Relaxed structures: In0.375Ga0.625N/Al0.5625Ga0.4375N on Mg0.125Zn0.875O(0001)

Each layer is strained to the substrate's lattice, and an alloy is one quasirandom cell.

A superlattice of the two layers (Al14Ga26In8N48), relaxed in r2SCAN:
96
Lattice="6.458 0 0 -3.229 5.5928 0 0 0 31.4183" pbc="T T T"
N 1.733 0.888 0.666
N 4.753 0.888 0.734
N 3.24 3.718 0.738
N 0.014 3.838 0.708
In 0.026 1.851 1.408
Ga 3.231 1.857 1.414
Ga -1.608 4.682 1.363
Ga 1.635 4.672 1.387
N -1.697 4.735 3.324
N 3.233 1.86 3.415
N 1.724 4.724 3.358
N 0.024 1.761 3.517
Ga 3.257 3.74 4.027
Ga 1.628 0.917 4.112
Ga 4.856 0.936 4.083
In 0 3.763 4.096
N 4.857 1.022 6.048
N 3.339 3.689 6
N 1.619 0.917 6.114
N -0.076 3.685 6.201
Ga 3.248 1.876 6.688
Ga -0.003 1.867 6.772
Ga -1.613 4.644 6.783
In 1.655 4.657 6.833
N 3.228 1.89 8.617
N -1.548 4.602 8.747
N -0.009 1.97 8.76
N 1.536 4.603 8.946
In 1.632 0.938 9.541
Ga -0.029 3.735 9.527
In 4.813 0.968 9.601
In 3.254 3.698 9.659
N -0.032 3.84 11.571
N 1.708 0.891 11.701
N 4.72 0.9 11.74
N 3.216 3.714 11.819
Ga 1.58 4.671 12.342
In -0.007 1.883 12.388
Ga 3.209 1.851 12.447
Ga -1.62 4.676 12.36
N -1.715 4.724 14.329
N 1.683 4.719 14.322
N 3.212 1.858 14.428
N -0.014 1.76 14.507
Ga 3.214 3.744 15.018
Ga 1.603 0.92 15.09
Ga 4.825 0.918 15.083
In -0.016 3.759 15.106
N 3.22 3.689 17.012
N 1.608 0.96 17.073
N 4.828 0.961 17.077
N -0.013 3.688 17.225
Al 3.216 1.865 17.648
Al -0.008 1.843 17.686
Ga -1.646 4.662 17.705
Ga 1.626 4.659 17.698
N 0.029 1.864 19.585
N 3.185 1.889 19.555
N 1.623 4.615 19.645
N -1.636 4.656 19.66
Al 1.613 0.932 20.177
Ga 4.831 0.934 20.185
Al -0.007 3.716 20.17
Al 3.225 3.715 20.21
N 1.653 0.911 22.066
N 4.802 0.913 22.13
N 3.228 3.715 22.107
N -0.005 3.761 22.07
Ga 0.007 1.861 22.676
Al 3.218 1.858 22.684
Al -1.613 4.662 22.66
Al 1.609 4.65 22.662
N 0.038 1.839 24.622
N 3.189 1.837 24.575
N -1.613 4.705 24.562
N 1.612 4.659 24.553
Al 1.619 0.927 25.202
Ga 4.839 0.929 25.2
Ga -0.003 3.73 25.19
Ga 3.232 3.725 25.173
N 1.618 0.969 27.109
N 0.001 3.688 27.142
N 3.235 3.688 27.123
N 4.848 0.971 27.168
Al 0.012 1.861 27.732
Al 3.226 1.865 27.713
Ga -1.615 4.661 27.73
Ga 1.623 4.653 27.729
N 0.046 1.887 29.644
N 3.198 1.895 29.604
N 1.629 4.615 29.676
N -1.614 4.658 29.688
Al 1.643 0.932 30.21
Ga 4.829 0.933 30.216
Al 0.008 3.744 30.237
Al 3.237 3.719 30.245

A superlattice of the two layers (Al15Ga25In8N48), relaxed in r2SCAN:
96
Lattice="6.458 0 0 -3.229 5.5928 0 0 0 31.4183" pbc="T T T"
N -1.701 4.733 0.622
N 0.02 1.758 0.696
N 3.228 1.864 0.701
N 1.722 4.72 0.652
Ga 4.861 0.941 1.342
Ga 3.254 3.742 1.328
Ga 1.616 0.924 1.376
In -0.003 3.742 1.358
N 4.867 1.035 3.31
N 3.338 3.696 3.292
N 1.615 0.929 3.382
N -0.073 3.687 3.466
Ga 3.252 1.88 3.959
Ga -0.001 1.875 4.054
Ga -1.609 4.652 4.052
In 1.651 4.671 4.103
N 3.241 1.891 5.891
N -0.004 1.976 6.04
N -1.538 4.606 6.019
N 1.543 4.609 6.219
In 1.642 0.941 6.811
Ga -0.019 3.74 6.807
In 4.822 0.97 6.886
In 3.262 3.702 6.93
N -0.018 3.842 8.852
N 1.72 0.892 8.97
N 4.734 0.899 9.028
N 3.227 3.716 9.096
Ga -1.606 4.679 9.634
Ga 1.591 4.67 9.634
In 0.01 1.884 9.667
Ga 3.217 1.851 9.722
N -1.7 4.727 11.599
N 1.691 4.713 11.624
N 3.214 1.854 11.703
N 0.008 1.758 11.785
Ga 4.835 0.932 12.349
Ga 3.24 3.736 12.287
Ga 1.615 0.913 12.385
In -0.021 3.75 12.4
N 4.837 1.03 14.318
N 3.334 3.674 14.267
N 1.616 0.914 14.385
N -0.096 3.677 14.51
Ga -0.01 1.842 15.048
Ga 3.233 1.872 15.002
Ga -1.639 4.651 15.072
In 1.655 4.662 15.073
N 0.025 1.865 17.035
N 3.186 1.888 17.001
N -1.64 4.651 17.06
N 1.616 4.609 17.201
Al 1.611 0.923 17.61
Al -0.023 3.713 17.639
Ga 4.829 0.943 17.655
Al 3.233 3.71 17.673
N 1.651 0.904 19.51
N -0.021 3.752 19.537
N 4.798 0.916 19.599
N 3.236 3.707 19.57
Ga 0.005 1.854 20.14
Al 3.214 1.854 20.148
Al 1.605 4.645 20.107
Al -1.618 4.658 20.129
N 3.182 1.833 22.039
N -1.619 4.703 22.029
N 1.608 4.653 22.006
N 0.035 1.834 22.087
Ga 3.224 3.722 22.639
Al 1.615 0.923 22.669
Ga 4.833 0.922 22.66
Ga -0.006 3.727 22.651
N 1.614 0.965 24.574
N 4.842 0.967 24.629
N -0.004 3.686 24.603
N 3.231 3.685 24.593
Al 0.007 1.859 25.188
Al 3.221 1.86 25.18
Ga -1.616 4.66 25.199
Ga 1.615 4.651 25.198
N 0.041 1.885 27.092
N 3.192 1.887 27.074
N 1.618 4.615 27.149
N -1.613 4.658 27.163
Al 1.625 0.939 27.684
Ga 4.839 0.94 27.687
Al 0.004 3.724 27.712
Al 3.232 3.715 27.703
N 1.667 0.921 29.571
N 4.807 0.92 29.633
N 3.235 3.717 29.601
N 0.008 3.769 29.615
Ga 0.018 1.845 30.183
Al 3.227 1.867 30.204
Al -1.624 4.678 30.159
Al 1.641 4.667 30.182
